Relaxed structures: R-3m LiRhO2(0001) on Pnma BaI2(001)

6 cells of LiRhO2(0001) on 1 of BaI2(001), with [10-10] along [010]; the film is strained by +0.6% and −2.3% in the plane and +0.9% along its normal. The learned potential PET-MAD placed the film on the substrate, for up to three pairs of terminations. DFT then relaxed up to 6 Å on each side of the interface, with the rest of the substrate held and the rest of the film rigid, and the same atoms of each slab alone.

The interface (8 Ba, 16 I, 24 Li, 48 O and 24 Rh atoms), relaxed in r2SCAN+rVV10:
120
Lattice="5.2851 0 0 0 8.8954 0 0 0 53.76" pbc="T T F"
I 3.955 8.767 7.389
I 1.316 3.152 8.196
Ba 1.312 6.72 8.246
I 3.954 5.596 10.053
Ba 3.952 2.142 10.349
I 1.318 8.65 11.094
I 1.321 4.21 12.788
Ba 3.964 6.655 13.304
I 3.964 1.275 13.837
I 1.321 7.62 15.332
Ba 1.321 2.24 15.865
I 3.964 4.686 16.381
I 3.964 0.238 18.136
Ba 1.321 6.688 18.652
I 1.321 3.173 19.185
I 3.964 5.723 20.68
Ba 3.964 2.208 21.213
I 1.321 8.657 21.729
I 1.308 4.029 23.276
Ba 3.981 6.702 23.859
I 3.965 1.051 24.786
I 3.925 4.357 26.256
I 1.324 7.419 26.287
Ba 1.322 2.031 26.977
Li 3.957 0.081 28.288
Li 3.922 6.16 28.297
Li 3.963 3.355 28.565
O 4.846 1.75 29.143
O 2.288 0.301 29.27
O 2.239 3.239 29.327
O 4.806 7.652 29.33
O 4.825 4.751 29.423
O 2.241 6.194 29.441
Rh 0.502 0.275 30.341
Rh 3.14 1.751 30.393
Rh 0.487 3.233 30.409
Rh 0.475 6.214 30.445
Rh 3.109 7.696 30.442
Rh 3.097 4.726 30.489
O 4.089 0.302 31.483
O 1.406 1.734 31.455
O 4.059 3.205 31.537
O 1.322 4.692 31.544
O 1.344 7.745 31.512
O 3.997 6.22 31.569
Li 2.187 0.276 32.772
Li 4.832 1.753 32.762
Li 2.232 3.24 32.783
Li 4.88 4.719 32.776
Li 2.256 6.222 32.793
Li 4.877 7.704 32.757
O 0.432 0.279 34.024
O 3.074 1.762 34.024
O 0.432 3.244 34.024
O 3.074 4.727 34.024
O 0.432 6.209 34.024
O 3.074 7.692 34.024
Rh 3.973 0.279 35.123
Rh 1.331 1.762 35.123
Rh 3.973 3.244 35.123
Rh 1.331 4.727 35.123
Rh 3.973 6.209 35.123
Rh 1.331 7.692 35.123
O 2.23 0.279 36.223
O 4.872 1.762 36.223
O 2.23 3.244 36.223
O 4.872 4.727 36.223
O 2.23 6.209 36.223
O 4.872 7.692 36.223
Li 0.45 0.279 37.474
Li 3.092 1.762 37.474
Li 0.45 3.244 37.474
Li 3.092 4.727 37.474
Li 0.45 6.209 37.474
Li 3.092 7.692 37.474
O 3.955 0.279 38.723
O 1.313 1.762 38.723
O 3.955 3.244 38.723
O 1.313 4.727 38.723
O 3.955 6.209 38.723
O 1.313 7.692 38.723
Rh 2.211 0.279 39.822
Rh 4.854 1.762 39.822
Rh 2.211 3.244 39.822
Rh 4.854 4.727 39.822
Rh 2.211 6.209 39.822
Rh 4.854 7.692 39.822
O 0.468 0.279 40.922
O 3.111 1.762 40.922
O 0.468 3.244 40.922
O 3.111 4.727 40.922
O 0.468 6.209 40.922
O 3.111 7.692 40.922
Li 1.323 1.765 42.147
Li 1.323 4.73 42.147
Li 1.323 7.695 42.147
Li 3.968 0.278 42.162
Li 3.968 3.243 42.162
Li 3.968 6.208 42.162
O 2.205 0.278 43.412
O 4.777 1.762 43.378
O 2.205 3.243 43.412
O 4.777 4.727 43.378
O 2.205 6.209 43.412
O 4.777 7.693 43.378
Rh 0.435 0.28 44.458
Rh 3.062 1.762 44.531
Rh 0.435 3.245 44.458
Rh 3.062 4.727 44.531
Rh 0.435 6.21 44.458
Rh 3.062 7.692 44.531
O 4.014 0.278 45.633
O 1.289 1.762 45.562
O 4.014 3.243 45.633
O 1.289 4.727 45.562
O 4.014 6.208 45.633
O 1.289 7.692 45.562
Li 4.901 1.762 46.414
Li 4.901 4.727 46.414
Li 4.901 7.692 46.414

The strained slab of R-3m LiRhO2(0001) alone (24 Li, 48 O and 24 Rh atoms), relaxed in r2SCAN+rVV10:
96
Lattice="5.2851 0 0 0 8.8954 0 0 0 32" pbc="T T F"
Li 3.936 0.286 7.031
Li 3.936 3.251 7.031
Li 3.936 6.216 7.031
O 4.809 1.768 7.824
O 4.809 4.733 7.824
O 4.809 7.698 7.824
O 2.249 0.285 7.895
O 2.249 3.251 7.895
O 2.249 6.216 7.895
Rh 0.48 0.285 8.93
Rh 0.48 3.251 8.93
Rh 0.48 6.216 8.93
Rh 3.103 1.768 8.982
Rh 3.103 4.733 8.982
Rh 3.103 7.698 8.982
O 1.343 1.768 10.04
O 1.343 4.733 10.04
O 1.343 7.698 10.04
O 4.042 0.286 10.07
O 4.042 3.251 10.07
O 4.042 6.216 10.07
Li 2.226 0.286 11.314
Li 4.861 1.769 11.293
Li 2.226 3.251 11.314
Li 4.861 4.734 11.293
Li 2.226 6.216 11.314
Li 4.861 7.699 11.293
O 0.433 0.284 12.551
O 3.075 1.767 12.551
O 0.433 3.25 12.551
O 3.075 4.732 12.551
O 0.433 6.215 12.551
O 3.075 7.697 12.551
Rh 3.974 0.284 13.65
Rh 1.331 1.767 13.65
Rh 3.974 3.25 13.65
Rh 1.331 4.732 13.65
Rh 3.974 6.215 13.65
Rh 1.331 7.697 13.65
O 2.231 0.284 14.75
O 4.873 1.767 14.75
O 2.231 3.249 14.75
O 4.873 4.732 14.75
O 2.231 6.215 14.75
O 4.873 7.697 14.75
Li 0.451 0.284 16.001
Li 3.093 1.767 16.001
Li 0.451 3.25 16.001
Li 3.093 4.732 16.001
Li 0.451 6.215 16.001
Li 3.093 7.697 16.001
O 3.956 0.284 17.25
O 1.313 1.767 17.25
O 3.956 3.25 17.25
O 1.313 4.732 17.25
O 3.956 6.215 17.25
O 1.313 7.697 17.25
Rh 2.212 0.284 18.35
Rh 4.855 1.767 18.35
Rh 2.212 3.25 18.35
Rh 4.855 4.732 18.35
Rh 2.212 6.215 18.35
Rh 4.855 7.697 18.35
O 0.469 0.284 19.449
O 3.111 1.767 19.449
O 0.469 3.249 19.449
O 3.111 4.732 19.449
O 0.469 6.215 19.449
O 3.111 7.697 19.449
Li 3.969 0.283 20.689
Li 1.324 1.771 20.674
Li 3.969 3.248 20.689
Li 1.324 4.736 20.674
Li 3.969 6.214 20.689
Li 1.324 7.701 20.674
O 2.206 0.284 21.939
O 4.778 1.768 21.905
O 2.206 3.249 21.939
O 4.778 4.733 21.905
O 2.206 6.214 21.939
O 4.778 7.698 21.905
Rh 0.436 0.285 22.985
Rh 0.436 3.251 22.985
Rh 0.436 6.216 22.985
Rh 3.062 1.767 23.058
Rh 3.062 4.733 23.058
Rh 3.062 7.698 23.058
O 1.29 1.767 24.089
O 1.29 4.732 24.089
O 1.29 7.698 24.089
O 4.015 0.284 24.161
O 4.015 3.249 24.161
O 4.015 6.214 24.161
Li 4.902 1.768 24.941
Li 4.902 4.733 24.941
Li 4.902 7.698 24.941
